Relaxed structures: amorphous Ni56N24Si20

A learned potential made each cell by melting and quenching, and DFT then relaxed it at 0 K.

A cell of the glass, with its volume free (24 N, 56 Ni and 20 Si atoms), relaxed in r2SCAN:
100
Lattice="10.2117 0 0 0 10.2117 0 0 0 10.2117" pbc="T T T"
N 5.58 6.057 0.055
N 8.301 1.432 0.265
Ni 6.183 4.231 0.345
Ni 3.716 5.282 0.255
N 0.503 2.612 0.384
N 0.447 9.99 0.476
Ni 9.775 4.201 0.555
Ni 7.392 6.847 0.605
Ni 2.354 9.71 0.704
Si 6.7 1.031 0.761
N 9.052 5.899 0.794
N 4.065 9.95 0.92
Si 9.854 1.219 0.985
Ni 1.956 3.422 1.197
N 6.09 2.55 1.411
Ni 1.304 5.84 1.44
Ni 4.273 3.241 1.696
Ni 3.123 7.451 1.673
Ni 5.314 6.285 1.831
Ni 0.733 8.613 1.915
Ni 5.068 8.824 1.95
N 6.642 9.996 1.97
Ni 7.844 5.123 2.187
N 2.854 2.229 2.306
Ni 9.427 6.892 2.293
Ni 3.639 0.568 2.513
Si 3.235 5.308 2.639
Ni 7.562 8.403 2.593
N 9.731 1.398 2.707
Si 6.931 3.127 2.802
Ni 9.352 3.31 2.9
N 9.378 8.631 2.952
Ni 1.288 1.941 3.272
Si 2.613 8.863 3.358
Ni 1.278 4.365 3.58
Si 6.661 6.462 3.619
Si 6.532 0.16 3.694
Ni 5.258 4.578 3.677
Ni 1.522 6.907 3.663
Ni 4.254 7.12 3.836
N 4.951 0.986 3.943
Ni 10.039 10.14 3.876
Ni 8.218 1.601 4.012
Si 9.552 5.373 3.979
Ni 3.541 2.31 4.11
Ni 7.604 4.35 4.523
Ni 9.149 7.666 4.552
Ni 4.599 9.51 4.675
Ni 5.913 2.401 4.886
Ni 2.232 0.241 4.982
Ni 3.16 4.654 5.02
Ni 6.675 8.149 5.14
Si 1.717 2.7 5.409
N 4.906 4.095 5.455
N 0.581 9.667 5.503
Ni 9.852 3.623 5.563
N 4.734 7.795 5.578
Ni 0.838 5.783 5.686
Ni 5.326 5.982 5.715
Si 1.075 8.039 5.661
Ni 7.026 0.363 6.026
Ni 2.94 6.95 5.971
Ni 0.041 1.126 6.059
Si 7.922 2.42 6.061
Ni 8.591 5.776 6.16
N 8.195 7.591 6.166
Ni 6.381 4.101 6.615
Ni 4.445 0.666 6.705
Ni 4.021 3.028 6.744
Si 4.061 8.708 6.927
Ni 1.817 4.082 7.124
Ni 2.069 1.341 7.432
Ni 8.55 3.733 7.622
Si 10.178 5.217 7.734
N 5.222 5.71 7.662
N 7.619 9.756 7.719
Ni 1.225 7.192 7.781
Si 8.372 8.208 7.77
Ni 8.571 1.246 7.896
N 0.274 0.959 8.061
N 3.685 1.714 8.082
Ni 3.285 5.817 8.059
Si 5.978 9.976 8.175
Ni 6.392 2.396 8.261
N 9.954 8.326 8.447
N 5.107 8.444 8.357
Si 4.984 4.191 8.59
Ni 0.368 2.76 8.738
Si 5.817 6.911 8.75
Ni 2.791 8.954 8.728
N 7.504 7.135 8.829
Si 0.668 9.691 8.971
Ni 3.066 3.164 9.111
Ni 8.333 5.38 9.246
Ni 1.447 4.952 9.385
N 5.883 0.862 9.476
Si 8.109 2.997 9.64
Ni 3.998 0.769 9.665
Ni 10.139 6.934 9.872
Si 2.28 7.038 9.864

A cell of the glass, with its volume free (24 N, 56 Ni and 20 Si atoms), relaxed in r2SCAN:
100
Lattice="10.2723 0 0 0 10.2723 0 0 0 10.2723" pbc="T T T"
Ni 6.009 5.325 0.185
Ni 9.232 0.34 0.286
Si 2.284 1.44 0.376
N 3.716 2.488 0.427
Ni 6.084 7.668 0.547
Ni 8.766 8.266 0.538
Ni 4.436 9.751 0.503
Si 8.07 6.215 0.623
Ni 6.858 9.901 0.6
N 1.261 5.31 0.665
Si 0.401 3.857 0.825
N 2.523 10.026 0.801
Ni 3.72 7.037 0.987
Ni 5.411 3.062 1.078
Ni 7.679 3.775 1.295
Ni 0.993 8.579 1.319
N 1.291 2.44 1.421
Si 1.411 6.434 1.994
N 9.277 0.874 2.117
N 9.523 3.7 2.144
Ni 3.321 3.391 2.192
Si 4.897 5.285 2.164
N 6.692 2.599 2.347
Si 9.446 9.453 2.446
Ni 3.068 9.278 2.467
Si 5.496 9.834 2.545
Si 0.025 2.16 2.583
Ni 7.172 5.968 2.609
Ni 7.319 8.485 2.555
Ni 7.388 0.924 2.68
Ni 9.417 7.167 2.702
Ni 5.028 7.699 2.792
Ni 5.173 1.779 3.186
Ni 3.232 6.204 3.237
Si 9.217 4.935 3.377
N 0.454 5.869 3.384
Ni 6.227 3.947 3.511
N 3.501 2.57 3.821
Ni 0.79 8.889 3.986
Ni 2.27 1.252 4.22
N 0.519 2.092 4.188
N 2.479 9.608 4.196
Ni 3.595 4.304 4.549
Ni 5.475 6.115 4.459
Ni 8.625 8.915 4.454
Ni 4.255 10.222 4.461
Si 7.575 6.972 4.584
Ni 8.806 0.987 4.742
Ni 3.347 8.003 4.702
Ni 6.044 8.71 4.798
Si 6.509 1.026 4.973
N 9.007 4.218 4.953
Ni 1.539 6.122 4.97
Ni 4.385 2.211 5.417
Ni 7.532 2.985 5.449
Si 9.98 2.878 5.46
Si 5.652 4.389 5.828
N 2.539 4.979 5.888
Ni 1.957 9.702 5.969
Ni 7.899 5.299 6.165
Ni 3.83 6.162 6.232
Si 9.895 9.513 6.163
Ni 7.43 9.81 6.453
Ni 8.591 7.65 6.563
Ni 6.1 7.085 6.72
N 5.766 8.884 6.667
Ni 5.176 0.361 6.797
N 0.285 2.704 6.974
Ni 3.435 3.81 7.02
Ni 1.057 7.83 7.009
Ni 9.191 1.209 7.094
Ni 3.956 8.48 7.09
N 4.164 1.938 7.299
Ni 5.912 2.626 7.259
Ni 2.969 0.68 7.847
N 2.369 9.121 7.758
Si 9.33 6.092 7.852
Ni 5.954 5.011 7.964
Ni 0.787 10.029 8.276
Si 0.997 2.955 8.446
N 0.62 6.58 8.523
Ni 8.756 9.208 8.484
Ni 7.046 0.861 8.639
N 2.291 4.14 8.599
Ni 5.977 8.821 8.569
N 8.884 0.774 8.839
Ni 7.514 6.977 8.84
Si 4.879 6.725 8.926
N 1.626 1.451 9.054
Ni 4.82 1.652 9.307
Si 6.51 3.303 9.349
Ni 8.414 4.676 9.256
Si 1.885 5.647 9.323
N 3.186 6.779 9.427
Ni 4.072 3.932 9.527
Si 0.233 8.095 9.461
N 5.679 0.06 9.584
Ni 8.541 2.386 9.602
N 10.016 3.542 9.555
Ni 2.565 8.625 9.676

A cell of the glass, with its volume free (24 N, 56 Ni and 20 Si atoms), relaxed in r2SCAN:
100
Lattice="10.24 0 0 0 10.24 0 0 0 10.24" pbc="T T T"
Ni 7.804 0.962 0.145
Ni 5.755 2.303 0.178
Ni 5.698 5.998 0.449
Ni 2.687 6.632 0.407
Ni 4.719 8.184 0.389
Ni 3.285 2.191 0.55
Ni 0.459 4.62 0.509
Ni 9.383 6.797 0.543
Ni 1.988 10.226 0.462
N 0.895 6.387 0.587
Si 4.513 4.137 0.705
Ni 1.029 2.32 0.834
Ni 8.639 3.178 0.925
Ni 7.078 7.849 1.191
N 7.366 5.893 1.314
N 8.869 8.327 1.375
Ni 5.904 10.228 1.413
Ni 0.213 9.272 1.806
Si 3.68 0.362 1.923
Ni 9.353 1.277 2.028
Ni 6.543 4.131 1.959
Ni 2.634 4.184 1.955
Ni 2.764 8.482 2.025
Si 7.064 1.873 2.12
Ni 8.811 5.211 2.257
Ni 4.794 2.38 2.42
Ni 1.236 6.166 2.409
Ni 4.049 6.328 2.365
Si 5.183 8.317 2.596
Si 0.411 3.099 2.753
N 1.192 8.034 2.852
Ni 2.448 2.03 2.961
Ni 6.728 6.276 3.238
Ni 8.677 8.376 3.184
N 9.398 10.151 3.203
N 2.792 5.394 3.373
N 10.028 4.517 3.497
Ni 5.223 0.263 3.678
N 6.239 4.552 3.684
Ni 7.743 0.493 3.78
Ni 0.514 0.889 3.891
Ni 4.448 4.313 3.915
Ni 6.516 2.826 4.201
Ni 3.736 8.063 4.364
Ni 2.985 0.171 4.475
Ni 6.358 8.565 4.486
Si 0.888 8.172 4.579
Si 4.356 2.112 4.74
N 9.474 7.861 4.816
N 1.281 9.814 5.045
Si 2.496 5.594 5.092
N 6.748 6.808 5.089
Si 9.976 4.396 5.2
Ni 2.173 2.49 5.293
N 2.11 7.233 5.375
Si 8.387 1.509 5.708
N 1.424 4.317 5.664
Ni 6.237 0.879 5.753
N 8.846 3.164 5.752
N 4.064 5.276 5.829
Si 8.373 7.047 5.768
Si 4.75 9.399 5.84
N 9.096 5.551 6.14
Si 5.648 6.02 6.185
Si 0.892 0.179 6.63
N 9.502 0.585 6.562
Ni 5.521 2.958 6.675
Ni 3.843 1.036 6.755
Si 8.125 4.328 6.835
N 6.446 4.629 6.826
N 1.99 1.517 6.935
Ni 2.232 8.003 7.204
Ni 7.063 9.382 7.248
N 7.903 7.755 7.292
Ni 1.72 3.47 7.424
Si 3.79 4.457 7.444
N 5.286 7.027 7.56
N 0.674 7.622 7.977
Ni 4.748 8.743 7.978
Ni 8.716 0.728 8.225
Ni 6.05 1.098 8.202
Ni 9.242 7.339 8.389
N 8.461 3.924 8.463
Ni 4.067 2.512 8.601
Ni 4.063 6.409 8.748
Ni 6.726 7.342 8.735
Ni 0.795 9.323 8.658
Ni 1.85 1.42 8.798
Ni 5.625 4.362 8.814
N 0.95 4.257 8.904
Ni 1.022 6.118 8.91
Si 7.417 2.666 9.007
Ni 9.986 2.882 9.027
Si 2.892 8.616 9.383
Ni 2.707 4.341 9.501
Si 6.425 9.51 9.564
Ni 4.231 0.276 9.685
Ni 7.872 5.073 9.926
Ni 8.746 9.065 9.975
Si 10.11 0.7 10.074

A cell of the glass, with its volume free (24 N, 56 Ni and 20 Si atoms), relaxed in r2SCAN:
100
Lattice="10.2604 0 0 0 10.2604 0 0 0 10.2604" pbc="T T T"
Si 5.315 6.678 0.092
Ni 10.149 1.777 0.198
Si 3.42 10.247 0.165
Ni 3.183 7.414 0.363
Si 6.85 0.225 0.459
Si 9.946 4.678 0.456
Ni 5.188 8.904 0.629
Si 1.025 7.235 1.058
Ni 9.121 9.744 1.084
Ni 1.958 3.397 1.226
Ni 5.87 3.354 1.212
Ni 1.53 9.316 1.205
N 5.727 5.448 1.272
N 0.522 0.543 1.382
N 9.764 3.238 1.392
N 6.704 1.673 1.464
N 10.204 5.981 1.516
Ni 3.823 5.021 1.635
Ni 4.842 1.05 1.701
Ni 7.055 8.707 1.921
Ni 2.267 1.175 1.989
Ni 8.303 2.376 2.143
Ni 5.076 7.02 2.461
N 8.728 8.515 2.517
Ni 3.604 9.39 2.456
Si 3.862 2.964 2.627
Si 6.48 5.223 2.818
Ni 2.39 7.248 3.012
Ni 6.817 0.727 3.085
Ni 10.176 0.671 3.068
Ni 0.114 3.14 3.186
Si 0.518 5.76 3.165
Ni 8.168 6.882 3.214
Ni 0.166 8.347 3.22
Ni 2.259 4.476 3.548
N 4.06 8.037 3.5
Ni 6.049 3.05 3.593
Ni 8.235 4.513 3.92
Ni 5.602 8.946 3.947
Ni 4.236 1.013 4.086
Si 1.884 1.911 4.105
Ni 8.346 9.36 4.11
Ni 4.626 5.027 4.159
N 9.384 5.881 4.208
Ni 1.982 9.894 4.197
Si 8.366 1.731 4.512
Ni 6.359 6.627 4.783
N 7.435 3.141 4.974
Ni 3.473 3.105 5.116
Ni 3.985 7.412 5.185
Ni 6.502 0.394 5.333
Ni 0.149 1.29 5.348
Ni 1.756 6.383 5.27
N 2.41 4.696 5.384
Si 0.159 9.231 5.355
Ni 0.938 3.636 5.539
Ni 9.11 7.247 5.498
N 5.615 5.257 5.84
Si 7.07 8.489 5.907
Si 4.745 1.547 6.234
Ni 4.576 9.563 6.23
Ni 8.608 0.117 6.335
Ni 2.49 1.019 6.28
Si 6.671 3.925 6.282
Ni 2.245 8.707 6.371
Ni 3.828 5.152 6.46
N 3.953 7.977 6.972
N 5.752 2.705 7.114
Ni 5.646 6.915 7.119
N 9.701 6.656 7.211
N 0.322 3.982 7.334
N 7.753 4.556 7.385
Ni 9.963 2.159 7.49
Ni 0.553 10.023 7.491
Si 0.812 7.619 7.662
Ni 8.738 8.294 7.743
Ni 6.539 9.661 7.748
Ni 3.69 2.945 7.769
Si 9.321 5.06 7.773
Ni 2.869 6.787 7.897
Ni 4.063 0.595 8.285
N 3.028 4.829 8.258
Si 1.646 3.688 8.402
Ni 4.572 8.535 8.634
Ni 8.681 0.388 8.8
N 0.132 1.018 8.806
Ni 1.91 1.452 8.812
Si 5.808 2.201 8.798
Ni 2.267 9.034 8.937
Si 7.201 4.828 9.019
N 6.225 6.276 8.953
N 6.796 0.776 9.062
N 8.872 5.06 9.476
Ni 7.138 7.909 9.517
Ni 0.101 8.469 9.622
N 8.598 8.917 9.606
N 6.403 3.511 9.658
N 1.234 4.465 9.945
Si 2.763 5.359 9.95
Ni 3.777 2.236 10.167

A cell of the glass, with its volume free (24 N, 56 Ni and 20 Si atoms), relaxed in r2SCAN:
100
Lattice="10.2176 0 0 0 10.2176 0 0 0 10.2176" pbc="T T T"
N 1.052 3.045 0.019
Si 2.707 3.524 0.325
Ni 8.745 4.644 0.289
N 5.121 7.777 0.289
Si 4.301 9.39 0.257
Si 7.637 0.432 0.418
Ni 2.052 9.692 0.372
N 3.675 2.15 0.584
N 9.915 8.271 0.623
Ni 9.106 2.19 0.813
Ni 9.781 10.057 0.93
Ni 8.355 7.236 1.077
Ni 5.422 2.416 1.175
N 7.923 5.492 1.647
Si 1.797 6.124 1.575
Si 6.28 8.112 1.592
Ni 0.495 3.73 1.659
N 2.319 4.483 1.711
Ni 4.706 6.48 1.846
Ni 5.637 0.049 1.879
Ni 7.133 3.874 2.014
Ni 3.279 1.26 2.151
N 3.021 7.157 2.225
Ni 3.351 8.991 2.359
Ni 7.92 9.334 2.438
Si 1.352 0.007 2.491
Ni 7.479 1.528 2.511
Ni 0.03 8.191 2.461
N 0.435 6.386 2.649
Ni 6.896 6.317 2.856
Ni 9.173 5.261 2.967
Si 9.129 2.881 3.14
Si 5.232 4.689 3.25
Ni 1.112 2.254 3.388
Ni 3.034 3.95 3.397
Ni 9.659 0.453 3.685
Ni 5.541 2.45 3.663
Si 4.471 0.264 3.797
Ni 5.396 8.37 3.783
Ni 3.572 6.401 3.857
Ni 1.879 8.376 4.171
N 8.205 9.667 4.265
Ni 7.258 4.131 4.389
Ni 2.35 0.554 4.481
Ni 0.324 6.511 4.54
Ni 6.602 0.263 4.59
Ni 7.774 7.928 4.553
Ni 9.918 4.007 4.964
Ni 5.937 6.218 5.01
Ni 8.169 2.041 5.065
N 2.21 6.757 5.056
Si 2.427 2.682 5.267
Si 8.322 5.873 5.325
Ni 4.436 4.146 5.372
Ni 2.111 5.006 5.634
N 5.13 7.748 5.567
Si 0.674 9.618 5.576
Ni 4.484 1.465 5.667
Ni 3.945 9.206 5.692
Ni 0.254 1.615 5.812
Ni 8.647 10.007 6.019
Si 6.285 2.909 6.087
Ni 3.764 6.72 6.263
Ni 1.523 7.72 6.532
Ni 9.32 7.782 6.479
Ni 6.296 8.755 6.523
Ni 2.351 0.645 6.983
N 8.167 5.46 7.032
Ni 6.759 0.973 7.056
Ni 1.152 3.405 7.074
Ni 8.47 3.527 7.093
N 5.142 3.771 7.123
Ni 10.088 5.522 7.15
Ni 3.51 2.817 7.35
N 9.858 2.348 7.375
Si 4.681 0.212 7.526
N 1.642 5.164 7.456
N 0.264 7.714 7.928
Ni 0.239 9.607 7.853
N 3.727 7.037 8.233
N 6.707 7.828 8.163
Ni 3.026 8.872 8.302
Ni 8.803 1.234 8.406
Si 7.539 6.286 8.396
Ni 7.596 9.467 8.606
N 1.768 10.214 8.738
Si 5.191 4.172 8.804
Si 2.6 5.814 8.771
Si 5.299 7.122 8.933
Ni 9.982 3.426 8.971
N 6.077 5.596 9.019
Ni 3.325 1.043 9.282
N 3.542 4.459 9.334
Ni 5.728 0.808 9.47
Ni 0.848 1.334 9.529
Si 7.71 2.932 9.462
Si 0.088 7.178 9.55
N 5.998 2.886 9.621
N 8.799 6.33 9.568
N 1.525 6.349 10.055

A cell of the glass, with its volume free (24 N, 56 Ni and 20 Si atoms), relaxed in r2SCAN:
100
Lattice="10.2148 0 0 0 10.2148 0 0 0 10.2148" pbc="T T T"
Ni 5.355 0.849 0.05
Ni 6.43 3.003 0.244
Ni 5.256 5.324 0.349
Ni 7.528 6.728 0.54
Si 3.507 6.841 0.549
Ni 8.316 4.517 0.595
Ni 3.742 9.165 0.628
Si 4.015 3.174 0.672
Ni 2.203 4.862 0.775
Ni 1.51 7.837 0.91
Ni 1.755 2.513 1.109
Si 1.702 10.087 1.102
N 5.396 9.803 1.342
N 0.502 1.097 1.439
Ni 8.603 2.305 1.388
Ni 10.041 6.079 1.359
Ni 5.634 7.932 1.391
Si 9.106 8.194 1.489
N 7.341 3.514 1.808
Ni 7.284 9.832 1.756
Ni 3.92 5.293 2.329
Ni 5.577 3.442 2.51
Ni 0.574 4.061 2.548
Si 6.023 6 2.518
Ni 4.532 0.6 2.626
Si 1.832 6.305 2.619
N 8.294 0.987 2.797
Ni 8.057 4.902 2.842
Ni 3.037 3.215 2.918
Ni 7.639 7.49 2.946
Si 9.998 1.09 3.01
Ni 0.41 8.244 2.99
Ni 2.453 9.539 3.286
N 5.665 1.823 3.447
Ni 4.006 7.391 3.479
N 4.206 9.268 3.755
N 0.544 9.996 3.801
N 0.117 2.576 3.906
Si 7.206 1.393 4.102
Ni 0.086 6.071 4.059
Ni 5.868 8.644 4.288
Ni 2.703 5.125 4.391
Ni 5.156 5.257 4.54
N 8.812 5.084 4.574
Ni 4.427 2.361 4.665
Ni 1.883 7.588 4.844
N 7.649 7.643 4.811
N 2.755 3.242 4.872
Si 9.138 3.453 4.986
N 6.948 10.18 5.006
N 7.707 2.626 5.152
Si 1.253 2.542 5.273
Si 0.908 9.655 5.437
Ni 3.56 9.15 5.467
Si 7.891 6.127 5.6
N 0.594 6.668 5.687
Si 3.834 6.702 5.755
Si 7.909 9.019 5.791
N 6.454 5.261 5.862
N 1.242 1.027 6.202
Ni 6.232 3.498 6.161
Ni 5.503 0.209 6.288
N 0.112 3.416 6.251
N 9.59 9.143 6.345
N 5.28 1.966 6.421
Ni 3.63 3.88 6.516
Ni 1.867 5.706 6.583
Si 10.015 7.531 6.942
Ni 5.148 8.078 6.922
N 8.638 6.525 7.14
Ni 9.831 1.825 7.241
N 6.875 8.655 7.151
Ni 5.428 5.614 7.326
Ni 2.761 7.804 7.542
Ni 4.047 1.551 7.691
N 2.383 4.42 7.732
Si 1.763 1.088 7.941
Ni 0.495 4.194 7.932
Ni 6.532 1.938 8.005
N 8.299 1.432 8.153
N 0.898 7.772 8.248
Ni 7.249 7.239 8.286
Ni 9.25 10.003 8.276
Si 3.887 9.559 8.399
Ni 6.196 9.694 8.508
Ni 3.442 5.538 8.732
Ni 4.874 3.58 8.756
Ni 8.937 5.58 8.801
Ni 8.607 3.083 8.928
Ni 2.423 3.138 8.998
Si 6.844 4.792 8.985
Ni 1.578 9.353 9.087
Ni 4.953 7.515 9.205
Ni 1.196 6.218 9.266
Ni 9.703 7.91 9.606
Ni 0.328 1.527 9.713
Ni 7.795 0.906 9.827
Ni 3.03 1.04 9.864
Si 7.715 8.883 9.913
Si 0.22 4.039 10.202
